Relaxed structures from a DFT study of an O vacancy holding one H in amorphous In-Ga oxide (In:Ga = 1:5)

They can include metastable forms and reference structures, such as a clean host or a free molecule. Learned potentials proposed many of the starting structures, and made any amorphous part.

A periodic cell (Ga60HIn12O107, charge +1), relaxed in r2SCAN:
180
Lattice="12.9408 0 0 0 12.9408 0 0 0 12.9408" pbc="T T T"
Ga 6.171 5.27 0.124
In 12.078 8.133 0.131
O 9.692 12.264 0.161
O 6.379 8.454 0.267
Ga 10.073 1.158 0.396
O 8.271 1.623 0.418
O 5.767 1.94 0.44
O 2.873 2.365 0.515
Ga 8.309 8.246 0.461
Ga 5.774 10.144 0.666
O 7.553 4.222 0.814
O 1.052 8.499 0.81
O 8.41 10.043 0.818
O 6.609 11.792 0.811
O 12.937 6.168 1.076
Ga 5.488 0.25 1.208
O 0.169 3.453 1.196
Ga 9.43 4.25 1.241
In 2.509 0.505 1.332
O 11.718 0.593 1.294
O 10.482 2.751 1.337
O 10.309 8.171 1.271
O 11.737 10.707 1.368
Ga 1.91 6.863 1.457
Ga 1.949 3.516 1.607
O 2.792 5.149 1.601
In 2.206 10.011 1.622
O 1.322 11.852 1.645
Ga 7.144 2.499 1.724
O 5.441 6.005 1.697
O 8.073 6.974 1.815
O 4.387 10.294 1.842
Ga 12.12 2.203 2.178
O 10.418 5.48 2.184
Ga 12.556 12.202 2.241
In 9.904 10.097 2.254
O 4.211 0.182 2.564
O 6.846 0.85 2.628
O 3.039 8.127 2.587
O 0.843 1.274 2.741
Ga 4.306 4.936 2.735
Ga 12.207 5.88 2.818
Ga 6.549 6.992 2.806
Ga 9.659 7.135 2.924
O 8.385 3.199 3.01
O 5.184 3.324 3.029
O 1.17 6.574 3.344
Ga 4.364 9.213 3.399
O 9.683 11.851 3.425
O 2.172 3.363 3.47
O 6.052 8.543 3.643
O 1.285 9.815 3.635
Ga 7.976 12.672 3.557
O 11.438 7.374 3.684
O 9.099 8.867 3.745
O 11.285 2.206 3.938
O 6.719 11.417 3.995
Ga 5.005 12.195 3.956
O 12.401 11.964 4.078
O 12.676 4.633 4.158
Ga 1.819 8.128 4.241
Ga 9.476 2.264 4.252
Ga 1.678 4.997 4.333
O 3.53 5.475 4.34
O 6.147 5.919 4.318
Ga 1.628 1.742 4.38
O 8.809 6.173 4.37
In 7.545 4.425 4.54
O 4.053 10.72 4.49
Ga 4.767 2.468 4.606
Ga 1.105 11.321 4.722
In 7.484 9.625 4.945
O 2.081 -0.001 4.982
O 8.559 0.828 4.966
Ga 10.763 11.524 5.011
O 4.923 0.664 5.162
O 3.511 8.355 5.16
Ga 12.089 3.264 5.256
Ga 11.814 8.191 5.253
O 9.154 3.538 5.514
O 6.211 3.105 5.603
In 4.683 6.68 5.564
O 3.181 2.332 5.7
O 11.609 9.979 5.696
O 0.68 2.423 5.823
O 0.593 7.672 5.77
Ga 8.934 6.906 6
O 8.992 10.831 5.994
O 1.592 5.009 6.234
O 1.788 10.554 6.212
Ga 3.368 0.405 6.309
Ga 3.735 10.027 6.26
O 10.68 12.792 6.444
O 7.585 8.038 6.455
O 10.554 7.666 6.591
O 5.878 9.881 6.602
Ga 8.746 12.577 6.588
Ga 6.767 1.834 6.789
O 6.932 12.924 6.772
O 11.321 3.305 6.903
Ga 2.009 3.324 6.986
Ga 0.724 6.365 7.119
O 4.059 11.793 7.099
O 9.14 5.56 7.293
Ga 9.514 3.702 7.358
Ga 5.836 11.596 7.4
O 4.47 6.612 7.58
In 10.649 9.602 7.599
O 8.084 2.632 7.874
O 3.134 9.165 7.861
Ga 1.434 9.923 7.859
O 3.63 3.717 7.978
Ga 7.121 9.063 8.043
O 2.852 0.994 8.134
O 12.158 5.94 8.193
O 5.71 1.854 8.328
Ga 10.851 12.785 8.311
Ga 10.35 6.42 8.39
O 12.829 9.121 8.388
O 8.981 12.743 8.515
Ga 12.087 3.005 8.592
O 0.973 3.3 8.602
Ga 4.597 5.103 8.634
O 1.657 6.869 8.628
O 8.863 9.361 8.683
Ga 3.358 7.593 8.874
O 6.613 10.874 8.883
O 11.865 1.152 9.032
Ga 4.058 2.188 8.972
O 11.143 11.119 8.955
O 6.369 4.727 9.051
O 1.286 11.351 9.091
O 10.463 3.7 9.189
Ga 6.919 2.937 9.395
O 6.56 7.839 9.381
O 10.753 7.905 9.491
Ga 2.098 12.904 9.496
In 12.835 7.334 9.719
Ga 7.967 11.787 9.746
O 9.058 5.864 9.847
Ga 7.239 6.154 9.899
O 3.887 5.999 10.051
In 12.678 10.488 10.236
H 3.501 12.213 10.281
Ga 1.456 3.048 10.469
O 3.642 8.565 10.46
Ga 9.58 9.108 10.486
O 1.21 1.074 10.639
O 3.292 2.652 10.571
O 5.745 2.248 10.844
O 8.166 2.888 10.767
Ga 12.269 1.057 10.912
O 12.536 3.081 10.95
Ga 9.965 3.166 10.882
O 8.557 10.564 11.02
O 0.649 8.711 11.071
In 5.583 8.318 11.221
O 7.462 12.822 11.225
Ga 9.982 6.229 11.393
O 11.837 6.498 11.525
O 12.301 12.187 11.493
O 10.563 1.543 11.568
O 1.62 4.615 11.562
O 6.545 6.326 11.609
Ga 3.241 5.487 11.712
O 11.132 9.684 11.661
Ga 3.87 11.445 11.72
Ga 7.213 1.616 11.831
O 9.017 7.767 11.751
Ga 2.326 8.622 11.819
O 5.359 10.388 11.767
Ga 4.37 2.584 12.178
O 10.147 4.558 12.253
O 4.61 4.437 12.446
O 2.574 10.349 12.422
In 12.583 4.657 12.477
Ga 11.17 11.312 12.634
Ga 8.07 11.558 12.576
O 2.859 7.035 12.656
O 4.027 12.891 12.832

A periodic cell (Ga60HIn12O107, charge +1), relaxed in HSE06:
180
Lattice="12.9408 0 0 0 12.9408 0 0 0 12.9408" pbc="T T T"
Ga 6.186 5.268 0.142
In 12.091 8.102 0.12
O 9.717 12.29 0.124
O 6.407 8.496 0.241
Ga 10.098 1.179 0.369
O 8.299 1.624 0.39
O 5.793 1.939 0.47
O 2.903 2.362 0.54
Ga 8.318 8.26 0.464
Ga 5.734 10.149 0.636
O 7.595 4.231 0.805
O 1.032 8.495 0.835
O 8.512 10.05 0.797
O 6.629 11.752 0.787
Ga 9.481 4.316 1.123
O 0.008 6.148 1.108
Ga 5.544 0.235 1.203
O 0.181 3.44 1.18
In 2.578 0.504 1.338
O 11.72 0.629 1.293
O 10.467 2.782 1.327
O 10.366 8.174 1.31
O 11.744 10.766 1.379
Ga 1.892 6.858 1.468
Ga 1.953 3.505 1.615
O 2.781 5.147 1.626
In 2.201 10.001 1.603
O 1.375 11.868 1.611
Ga 7.216 2.478 1.703
O 5.467 5.984 1.729
O 8.07 7.009 1.825
O 4.37 10.27 1.83
Ga 12.107 2.232 2.175
O 10.409 5.494 2.179
Ga 12.623 12.254 2.19
In 9.949 10.069 2.279
O 4.266 0.151 2.55
O 6.92 0.806 2.586
O 3.027 8.123 2.59
O 0.855 1.282 2.723
Ga 4.295 4.937 2.749
Ga 12.191 5.895 2.832
Ga 6.561 6.982 2.839
Ga 9.65 7.134 2.937
O 8.33 3.167 3.062
O 5.147 3.334 3.076
O 1.157 6.586 3.372
Ga 4.347 9.21 3.396
O 2.16 3.363 3.479
O 9.705 11.8 3.491
O 6.032 8.54 3.638
O 1.317 9.832 3.623
Ga 7.996 12.649 3.573
O 11.405 7.347 3.752
O 9.07 8.872 3.753
O 11.264 2.208 3.935
O 6.727 11.419 4.032
O 12.529 12.029 4.041
Ga 5.011 12.193 3.975
O 12.668 4.618 4.134
Ga 1.815 8.138 4.24
Ga 9.455 2.277 4.269
Ga 1.666 5 4.327
O 3.514 5.482 4.347
Ga 1.623 1.745 4.372
O 6.141 5.931 4.359
O 8.774 6.171 4.367
O 4.048 10.719 4.489
Ga 4.754 2.486 4.644
In 7.516 4.414 4.552
Ga 1.219 11.335 4.695
In 7.436 9.595 4.943
Ga 10.941 11.659 4.919
O 2.126 0.019 4.971
O 8.597 0.793 4.969
O 4.914 0.675 5.156
Ga 12.086 3.264 5.245
O 3.502 8.353 5.161
Ga 11.789 8.216 5.292
O 9.119 3.533 5.538
O 6.196 3.113 5.639
In 4.652 6.674 5.572
O 11.493 10.017 5.615
O 3.174 2.338 5.725
O 0.673 2.421 5.809
O 0.574 7.715 5.777
Ga 8.904 6.907 5.991
O 1.561 5.014 6.223
O 1.793 10.559 6.219
O 8.762 10.754 6.21
Ga 3.384 0.413 6.321
Ga 3.749 10.018 6.278
O 10.652 12.714 6.431
O 7.554 8.029 6.458
O 10.494 7.746 6.623
O 5.821 9.853 6.612
Ga 8.714 12.568 6.577
O 6.915 0.026 6.793
Ga 6.757 1.872 6.845
O 11.313 3.285 6.887
Ga 1.998 3.339 6.978
Ga 0.723 6.392 7.107
O 4.081 11.798 7.09
O 9.183 5.581 7.271
Ga 9.519 3.723 7.373
In 10.318 9.78 7.398
Ga 5.857 11.582 7.371
O 4.453 6.6 7.579
O 8.075 2.675 7.901
O 3.123 9.158 7.867
Ga 1.424 9.91 7.862
O 3.609 3.721 7.991
O 2.862 0.969 8.144
O 12.152 5.994 8.149
Ga 7.097 9.035 8.057
Ga 10.356 6.506 8.343
Ga 10.846 12.766 8.31
O 5.705 1.888 8.375
O 12.854 9.089 8.431
O 8.986 12.756 8.503
Ga 12.091 2.983 8.57
O 0.972 3.275 8.593
Ga 4.582 5.103 8.643
O 1.666 6.841 8.623
O 8.856 9.158 8.73
O 6.674 10.864 8.836
Ga 3.353 7.585 8.874
O 11.092 11.059 8.853
O 11.868 1.129 9.007
Ga 4.035 2.189 8.971
O 6.345 4.743 9.077
O 1.246 11.353 9.074
O 10.486 3.691 9.173
Ga 6.914 2.977 9.426
O 6.507 7.828 9.39
Ga 2.072 12.886 9.487
In 12.865 7.324 9.721
O 10.749 7.744 9.685
Ga 7.965 11.816 9.747
O 9.014 5.83 9.827
Ga 7.224 6.163 9.928
O 3.867 5.986 10.057
In 12.62 10.445 10.171
H 3.477 12.189 10.272
Ga 1.467 3.032 10.468
O 3.632 8.538 10.468
Ga 9.585 9.091 10.512
O 1.205 1.062 10.632
O 3.302 2.623 10.586
O 8.19 2.876 10.759
Ga 12.271 1.051 10.892
O 5.77 2.281 10.887
O 12.557 3.076 10.939
Ga 9.978 3.196 10.866
O 8.591 10.587 10.989
O 0.634 8.709 11.088
In 5.567 8.315 11.226
O 7.457 12.818 11.226
Ga 10.065 6.296 11.262
O 12.26 12.164 11.421
O 10.585 1.574 11.551
O 1.645 4.583 11.573
O 6.511 6.338 11.629
O 11.927 6.466 11.562
Ga 3.246 5.485 11.723
O 11.136 9.676 11.662
O 5.328 10.381 11.743
Ga 3.848 11.445 11.716
Ga 7.236 1.616 11.821
O 9.034 7.757 11.776
Ga 2.312 8.612 11.81
Ga 4.393 2.594 12.198
O 10.177 4.603 12.197
O 2.58 10.327 12.426
O 4.615 4.444 12.471
In 12.622 4.647 12.472
Ga 11.177 11.303 12.623
Ga 8.107 11.547 12.571
O 2.828 7.027 12.661
O 4.061 12.879 12.83

A periodic cell (Ga60In12O108), relaxed in r2SCAN:
180
Lattice="12.9408 0 0 0 12.9408 0 0 0 12.9408" pbc="T T T"
Ga 6.178 5.293 0.112
In 12.096 8.16 0.107
O 9.681 12.26 0.131
O 5.778 1.928 0.187
O 6.347 8.52 0.196
O 8.255 1.617 0.34
Ga 10.055 1.139 0.387
Ga 8.253 8.25 0.42
Ga 5.68 10.195 0.571
O 2.822 2.357 0.688
O 7.562 4.228 0.796
O 1.079 8.509 0.77
O 8.453 10.036 0.75
O 6.602 11.79 0.752
Ga 5.492 0.261 1.147
O 0.014 6.179 1.084
O 0.102 3.473 1.216
O 10.328 8.121 1.243
O 11.695 0.562 1.306
O 10.448 2.715 1.348
Ga 9.449 4.258 1.253
O 11.728 10.654 1.294
In 2.499 0.462 1.433
Ga 1.927 6.86 1.446
O 2.801 5.132 1.569
In 2.236 10.006 1.566
O 1.293 11.812 1.621
Ga 7.197 2.507 1.651
Ga 1.862 3.554 1.682
O 5.464 5.989 1.712
O 8.07 6.959 1.766
O 4.367 10.278 1.822
Ga 12.114 2.167 2.181
O 10.45 5.453 2.213
In 9.906 10.024 2.221
Ga 12.521 12.131 2.207
O 6.861 0.867 2.516
O 4.264 0.178 2.551
O 3.06 8.082 2.55
O 0.844 1.263 2.742
Ga 4.298 4.919 2.722
Ga 6.597 6.938 2.848
Ga 12.25 5.874 2.857
Ga 9.668 7.107 2.907
O 8.387 3.213 2.993
O 5.179 3.292 2.977
O 1.199 6.53 3.355
Ga 4.382 9.15 3.365
O 9.714 11.78 3.352
Ga 8.004 12.648 3.444
O 2.088 3.373 3.507
O 6.078 8.512 3.612
O 1.319 9.762 3.594
O 11.443 7.361 3.693
O 9.07 8.818 3.713
O 11.322 2.249 3.935
O 6.749 11.387 3.859
Ga 5.021 12.133 3.933
O 12.419 11.885 4.04
Ga 9.51 2.264 4.196
Ga 1.843 8.089 4.247
O 12.673 4.688 4.289
O 3.531 5.436 4.334
O 6.14 5.868 4.345
O 8.766 6.134 4.34
Ga 1.623 1.703 4.408
Ga 4.77 2.394 4.543
Ga 1.687 4.958 4.453
O 4.089 10.65 4.455
In 7.509 4.351 4.575
Ga 1.15 11.27 4.692
O 8.666 0.768 4.81
In 7.46 9.639 4.93
O 2.12 12.877 4.91
Ga 10.791 11.443 4.958
O 4.937 0.601 5.111
O 3.551 8.292 5.138
Ga 12.142 3.235 5.309
Ga 11.857 8.099 5.296
O 9.115 3.451 5.528
O 3.196 2.295 5.601
O 6.171 3.019 5.615
In 4.665 6.597 5.602
O 11.641 9.9 5.675
O 0.618 7.518 5.798
O 0.675 2.318 5.871
O 9.07 10.777 5.934
Ga 8.881 6.89 5.97
O 1.79 10.421 6.155
Ga 3.378 0.393 6.317
O 1.694 4.827 6.348
Ga 3.815 9.981 6.258
O 7.558 8.047 6.434
O 10.724 12.756 6.376
Ga 8.801 12.545 6.486
O 7.016 12.823 6.538
O 10.521 7.618 6.59
O 5.888 9.971 6.608
Ga 6.589 1.677 6.806
O 11.311 3.308 6.927
O 3.962 11.721 7.05
Ga 2.133 3.004 7.163
Ga 0.761 6.183 7.159
Ga 9.478 3.654 7.344
O 9.101 5.521 7.262
In 10.618 9.604 7.548
Ga 5.717 11.888 7.53
O 4.402 6.413 7.596
O 7.908 2.613 7.848
O 3.157 9.056 7.827
Ga 1.484 9.886 7.843
O 5.287 0.941 7.92
O 2.483 1.092 7.878
Ga 7.063 9.184 7.986
O 3.842 3.328 8.162
O 12.129 5.882 8.214
Ga 10.871 12.792 8.243
Ga 10.329 6.415 8.332
O 12.846 9.114 8.368
O 8.997 12.768 8.435
Ga 12.079 3.07 8.642
O 8.826 9.42 8.637
O 0.978 3.367 8.669
Ga 4.551 4.894 8.681
O 1.627 6.801 8.663
Ga 3.352 7.477 8.853
O 6.585 10.975 8.863
O 11.152 11.124 8.894
O 11.838 1.177 8.997
O 6.407 4.83 9.021
O 1.321 11.315 9.08
O 10.351 3.63 9.165
Ga 2.021 0.028 9.341
Ga 4.315 1.68 9.322
O 6.547 7.927 9.345
Ga 7.136 3.178 9.411
O 10.717 7.916 9.432
In 12.808 7.36 9.681
Ga 7.991 11.819 9.684
O 9.046 5.881 9.828
Ga 7.232 6.265 9.882
O 3.845 5.884 10.04
O 3.721 12.734 10.048
In 12.685 10.491 10.187
O 5.893 2.156 10.317
O 3.626 8.483 10.421
Ga 9.559 9.122 10.435
Ga 1.479 3.014 10.484
O 1.133 1.105 10.594
O 3.332 2.56 10.71
Ga 12.23 1.041 10.865
O 8.188 3.041 10.897
Ga 10.031 3.199 10.935
O 12.444 3.168 10.888
O 8.56 10.593 10.969
O 0.634 8.716 11.063
In 5.564 8.406 11.162
O 7.49 12.845 11.175
Ga 9.979 6.26 11.373
O 12.265 12.176 11.449
O 11.833 6.527 11.504
Ga 3.861 11.627 11.546
O 10.56 1.538 11.567
O 1.643 4.523 11.642
O 6.513 6.361 11.592
O 11.112 9.671 11.599
Ga 7.189 1.629 11.72
Ga 3.238 5.471 11.726
O 8.982 7.783 11.709
O 5.309 10.471 11.685
Ga 2.331 8.658 11.781
O 10.175 4.605 12.282
O 2.617 10.411 12.317
Ga 4.168 2.589 12.361
O 4.633 4.411 12.443
In 12.585 4.69 12.471
Ga 8.065 11.555 12.531
O 2.839 7.034 12.627
Ga 11.134 11.285 12.578
O 3.985 12.92 12.878

A periodic cell (Ga60HIn12O107, net moment 1 μB), relaxed in r2SCAN:
180
Lattice="12.9408 0 0 0 12.9408 0 0 0 12.9408" pbc="T T T"
O 9.621 12.292 0.135
Ga 6.167 5.301 0.174
In 12.22 8.213 0.169
O 2.919 2.171 0.311
O 6.045 8.546 0.26
In 2.682 0.04 0.415
Ga 10.053 1.192 0.401
O 5.836 2.047 0.423
O 8.297 1.711 0.487
Ga 7.877 8.311 0.472
Ga 5.166 10.226 0.466
O 6.445 11.658 0.749
O 7.588 4.278 0.805
O 8.492 9.99 0.76
O 1.161 8.501 0.936
O 0.202 3.322 1.008
Ga 5.622 0.319 1.122
O 0.006 6.141 1.07
O 11.694 0.581 1.159
Ga 9.417 4.272 1.28
O 10.486 2.798 1.351
Ga 1.996 3.331 1.402
O 10.614 8.227 1.445
O 11.837 10.836 1.409
O 2.822 5.018 1.518
Ga 1.946 6.79 1.508
O 1.427 11.841 1.592
Ga 7.071 2.6 1.779
O 8.056 7.08 1.8
O 5.566 5.939 1.851
In 2.267 9.983 1.898
O 4.127 0.013 2.129
Ga 12.092 2.219 2.13
O 10.399 5.521 2.185
In 10.002 10.13 2.19
O 4.506 10.335 2.248
Ga 12.718 12.375 2.28
O 6.839 0.853 2.577
Ga 4.309 4.832 2.674
O 3.08 8.021 2.705
O 0.545 1.156 2.811
Ga 12.194 5.884 2.841
Ga 9.712 7.217 2.845
O 5.311 3.257 2.914
O 8.352 3.242 3.034
Ga 6.734 6.822 3.098
O 2.066 3.219 3.254
O 1.149 6.49 3.355
O 9.633 11.861 3.386
Ga 7.911 12.653 3.544
Ga 4.419 8.979 3.601
Ga 4.844 11.866 3.576
O 9.204 8.907 3.721
O 6.139 8.415 3.779
O 1.248 9.699 3.791
O 11.196 2.172 3.936
O 11.353 7.196 3.918
O 6.697 11.348 3.912
O 12.644 4.493 4.038
O 12.373 11.844 4.067
Ga 1.616 1.628 4.238
O 8.517 6.264 4.221
Ga 9.426 2.285 4.261
Ga 1.609 4.798 4.253
O 3.443 5.257 4.257
Ga 4.819 2.179 4.354
Ga 1.787 8.001 4.35
O 6.009 5.781 4.544
In 7.407 4.312 4.614
O 4.075 10.519 4.648
O 4.809 0.376 4.802
In 7.563 9.656 4.811
O 8.5 0.842 4.937
Ga 1.002 11.216 4.859
O 2.001 12.809 4.869
Ga 10.745 11.526 4.962
Ga 12.08 3.173 5.23
O 3.213 2.254 5.32
O 3.447 8.163 5.302
Ga 11.773 8.204 5.372
O 6.158 2.855 5.48
O 9.112 3.588 5.526
O 0.692 2.349 5.714
In 4.388 6.344 5.694
O 0.528 7.584 5.847
O 11.558 9.99 5.794
Ga 8.87 6.865 5.903
O 9.011 10.881 5.906
Ga 3.316 0.376 6.107
O 1.546 4.907 6.189
O 7.586 8.09 6.345
Ga 3.69 10.016 6.391
O 1.722 10.53 6.377
O 10.66 12.84 6.38
Ga 8.721 12.628 6.524
O 10.385 7.749 6.634
O 6.88 12.885 6.687
Ga 6.739 1.791 6.812
Ga 2.015 3.104 6.929
O 11.336 3.403 6.88
O 5.757 9.954 6.947
O 3.94 11.873 7.113
Ga 0.695 6.235 7.159
O 9.078 5.626 7.29
Ga 9.498 3.757 7.366
Ga 5.692 11.746 7.506
In 10.271 9.758 7.559
O 2.653 1.342 7.651
O 4.496 6.61 7.693
O 8.029 2.677 7.848
O 3.696 3.776 7.777
Ga 6.953 8.885 7.886
O 3.157 9.175 7.996
Ga 1.534 10.061 8.112
Ga 10.86 12.866 8.24
O 5.657 1.837 8.308
O 12.059 6.137 8.288
Ga 10.252 6.613 8.393
O 8.304 10.029 8.413
O 8.973 12.843 8.447
Ga 12.069 3.114 8.615
O 0.95 3.441 8.552
O 0 9.199 8.608
Ga 3.918 2.132 8.734
Ga 4.561 5.047 8.717
O 1.639 6.78 8.659
Ga 3.313 7.547 8.945
O 11.094 11.176 8.875
O 11.827 1.239 9.008
O 10.38 3.749 9.13
O 6.359 4.717 9.119
O 10.409 8.317 9.34
O 6.205 11.838 9.256
Ga 6.892 2.908 9.395
O 6.613 7.809 9.365
O 1.402 11.393 9.436
Ga 8.062 11.6 9.49
H 3.712 0.039 9.748
In 12.906 7.445 9.779
O 9.091 6.006 9.891
Ga 7.24 6.122 9.952
O 3.881 5.975 10.119
In 12.59 10.553 10.258
Ga 2.24 12.78 10.281
O 3.345 2.767 10.38
Ga 1.472 3.144 10.379
O 3.577 8.521 10.532
O 1.156 1.266 10.721
O 5.829 2.187 10.813
O 8.188 2.954 10.764
O 12.436 3.251 10.788
Ga 9.68 9.177 10.844
Ga 12.229 1.166 10.881
Ga 9.991 3.245 10.86
O 8.568 10.613 10.977
Ga 5.561 12.194 10.988
In 5.544 8.359 11.147
O 0.705 8.78 11.274
O 12.271 12.293 11.444
O 7.341 12.834 11.363
Ga 9.938 6.285 11.508
O 11.78 6.652 11.471
O 5.599 10.443 11.512
O 10.552 1.626 11.576
O 1.623 4.597 11.58
O 6.596 6.392 11.673
Ga 3.257 5.448 11.786
O 11.189 9.808 11.788
Ga 7.284 1.725 11.901
O 9.003 7.817 11.949
Ga 4.41 2.503 12.043
Ga 2.42 8.666 12.037
O 4.525 0.186 12.21
O 10.177 4.608 12.268
O 4.668 4.397 12.43
In 12.573 4.693 12.449
Ga 8.012 11.479 12.628
O 2.859 6.971 12.73
Ga 11.257 11.536 12.757
O 3.271 10.055 12.93

A periodic cell (Ga60HIn12O107, net moment 1 μB), relaxed in HSE06:
180
Lattice="12.9408 0 0 0 12.9408 0 0 0 12.9408" pbc="T T T"
O 9.63 12.297 0.115
Ga 6.171 5.297 0.179
In 12.23 8.193 0.159
O 6.066 8.56 0.231
O 2.924 2.169 0.337
In 2.703 0.049 0.436
Ga 10.062 1.194 0.395
O 5.847 2.044 0.439
O 8.308 1.712 0.476
Ga 7.89 8.318 0.466
Ga 5.162 10.218 0.461
O 8.514 9.993 0.749
O 6.445 11.646 0.723
O 7.601 4.279 0.805
O 1.152 8.491 0.946
O 0.203 3.323 1.019
Ga 5.642 0.311 1.119
O 0.004 6.128 1.067
O 11.688 0.587 1.175
Ga 9.434 4.286 1.245
O 10.481 2.803 1.349
Ga 1.995 3.332 1.419
O 10.634 8.226 1.436
O 11.832 10.85 1.402
O 2.822 5.016 1.541
Ga 1.945 6.786 1.511
O 1.438 11.844 1.591
Ga 7.1 2.585 1.773
O 8.056 7.095 1.798
O 5.582 5.923 1.865
In 2.262 9.977 1.885
Ga 12.085 2.22 2.134
O 4.15 12.936 2.121
O 10.397 5.524 2.179
In 10.016 10.12 2.177
O 4.503 10.33 2.244
Ga 12.724 12.376 2.279
O 6.871 0.83 2.556
Ga 4.312 4.831 2.688
O 3.078 8.025 2.702
O 0.53 1.158 2.827
Ga 12.192 5.887 2.84
Ga 9.714 7.217 2.834
O 5.303 3.257 2.941
O 8.332 3.231 3.054
Ga 6.746 6.82 3.106
O 2.048 3.224 3.268
O 1.151 6.495 3.354
O 9.635 11.83 3.387
Ga 7.925 12.64 3.544
Ga 4.417 8.983 3.597
Ga 4.851 11.863 3.58
O 9.206 8.907 3.696
O 6.135 8.409 3.779
O 1.277 9.711 3.79
O 11.184 2.206 3.937
O 11.35 7.2 3.909
O 6.703 11.344 3.914
O 12.644 4.514 4.051
O 12.381 11.827 4.064
O 8.507 6.268 4.218
Ga 1.601 1.634 4.25
Ga 9.417 2.293 4.274
Ga 1.609 4.806 4.26
O 3.446 5.264 4.269
Ga 1.79 8.006 4.341
Ga 4.812 2.185 4.375
In 7.383 4.295 4.61
O 6.018 5.784 4.562
O 4.089 10.515 4.653
O 4.795 0.378 4.794
In 7.579 9.649 4.779
O 8.519 0.825 4.927
Ga 1.014 11.22 4.858
O 1.991 12.818 4.878
Ga 10.749 11.519 4.956
Ga 12.081 3.19 5.23
O 3.203 2.254 5.324
O 3.445 8.162 5.295
Ga 11.761 8.197 5.371
O 6.154 2.846 5.501
O 9.078 3.587 5.538
O 0.684 2.358 5.722
In 4.396 6.365 5.682
O 0.519 7.586 5.835
O 11.531 9.978 5.789
Ga 8.853 6.865 5.901
O 8.993 10.876 5.901
Ga 3.31 0.379 6.106
O 1.531 4.906 6.195
O 7.583 8.108 6.334
Ga 3.693 10.027 6.398
O 1.722 10.542 6.385
O 10.655 12.821 6.373
Ga 8.713 12.62 6.514
O 10.367 7.753 6.626
O 6.878 12.903 6.702
Ga 6.735 1.804 6.846
Ga 2.012 3.103 6.937
O 11.322 3.403 6.874
O 5.736 9.961 6.982
O 3.946 11.882 7.106
Ga 0.693 6.249 7.152
O 9.083 5.637 7.289
Ga 9.49 3.768 7.369
In 10.246 9.763 7.544
Ga 5.692 11.754 7.515
O 2.665 1.347 7.65
O 4.485 6.603 7.68
O 3.684 3.775 7.797
O 8.025 2.692 7.866
Ga 6.948 8.892 7.879
O 3.15 9.173 7.994
Ga 1.54 10.072 8.12
Ga 10.859 12.852 8.226
O 5.655 1.861 8.337
O 12.06 6.17 8.28
Ga 10.254 6.632 8.382
O 8.294 10.033 8.406
O 8.978 12.826 8.435
Ga 12.062 3.098 8.601
O 0.938 3.421 8.557
O 0.02 9.199 8.628
Ga 3.911 2.136 8.746
Ga 4.565 5.05 8.708
O 1.635 6.787 8.651
O 11.105 11.164 8.848
Ga 3.311 7.542 8.935
O 11.808 1.233 9.002
O 10.388 3.751 9.127
O 6.361 4.734 9.124
O 10.389 8.331 9.325
O 6.207 11.859 9.262
Ga 6.894 2.931 9.412
O 6.614 7.817 9.364
O 1.401 11.386 9.458
Ga 8.057 11.599 9.483
H 3.7 0.014 9.766
In 12.92 7.446 9.777
O 9.092 6.019 9.885
Ga 7.242 6.135 9.959
O 3.861 5.955 10.104
In 12.583 10.548 10.249
Ga 2.23 12.767 10.322
O 3.335 2.739 10.397
Ga 1.464 3.128 10.381
O 3.587 8.49 10.532
O 1.139 1.259 10.717
O 5.84 2.227 10.838
O 8.206 2.945 10.762
O 12.431 3.252 10.798
Ga 9.682 9.181 10.84
Ga 12.222 1.157 10.87
Ga 10.006 3.245 10.854
O 8.566 10.615 10.969
Ga 5.565 12.195 10.999
In 5.551 8.374 11.135
O 0.709 8.764 11.28
O 12.262 12.285 11.431
O 7.34 12.838 11.367
Ga 9.953 6.291 11.49
O 11.791 6.654 11.462
O 5.565 10.445 11.499
O 10.562 1.631 11.578
O 1.624 4.58 11.579
O 6.587 6.39 11.673
Ga 3.255 5.438 11.775
O 11.196 9.805 11.774
Ga 7.291 1.727 11.898
O 9.014 7.817 11.943
Ga 2.425 8.645 12.03
Ga 4.413 2.502 12.061
O 4.534 0.198 12.214
O 10.185 4.618 12.256
O 4.663 4.401 12.44
In 12.591 4.682 12.449
Ga 8.024 11.482 12.622
O 2.836 6.95 12.725
Ga 11.257 11.527 12.745
O 3.272 10.019 12.935
